Relaxed structures from a DFT study of gaseous NiS; name: nickel monosulfide

They can include metastable forms and fragments. An ion may have rearranged or come apart. Learned potentials proposed many of the starting structures.

The neutral form of NiS (1 Ni and 1 S atoms, triplet), relaxed in ωB97X-D3(BJ):
2
pbc="F F F"
Ni 0.618 0.775 0.073
S -0.618 -0.775 -0.073

The cation of NiS (1 Ni and 1 S atoms, charge +1, quartet), relaxed in ωB97X-D3(BJ):
2
pbc="F F F"
Ni 0.654 0.805 0.086
S -0.654 -0.805 -0.086

The anion of NiS (1 Ni and 1 S atoms, charge -1, doublet), relaxed in ωB97X-D3(BJ):
2
pbc="F F F"
Ni 0.637 0.798 0.076
S -0.637 -0.798 -0.076
